Relaxed structures: RbVF3

In RbVF3, every V atom was replaced by Mn, Fe or Co. Each began in the structure of RbVF3, and the atoms and the lattice relaxed within its symmetry.

RbVF3 (Pm-3m), spin-polarized, relaxed in PBEsol (Quantum ESPRESSO):
{"group": "Pm-3m", "cell": {"a": 4.135}, "sites": [["F", "3c", 0, 0.5, 0.5], ["Rb", "1a", 0, 0, 0], ["V", "1b", 0.5, 0.5, 0.5]]}

RbFeF3 (Pm-3m), spin-polarized, not the ground state, relaxed in PBEsol (Quantum ESPRESSO):
{"group": "Pm-3m", "cell": {"a": 4.133}, "sites": [["F", "3c", 0, 0.5, 0.5], ["Fe", "1b", 0.5, 0.5, 0.5], ["Rb", "1a", 0, 0, 0]]}

RbCoF3 (Pm-3m), spin-polarized, relaxed in PBEsol (Quantum ESPRESSO):
{"group": "Pm-3m", "cell": {"a": 4.077}, "sites": [["Co", "1b", 0.5, 0.5, 0.5], ["F", "3c", 0, 0.5, 0.5], ["Rb", "1a", 0, 0, 0]]}

RbMnF3 (Pm-3m), held on the lattice of RbVF3, spin-polarized, relaxed in PBEsol (Quantum ESPRESSO):
{"group": "Pm-3m", "cell": {"a": 4.135}, "sites": [["F", "3c", 0, 0.5, 0.5], ["Mn", "1b", 0.5, 0.5, 0.5], ["Rb", "1a", 0, 0, 0]]}
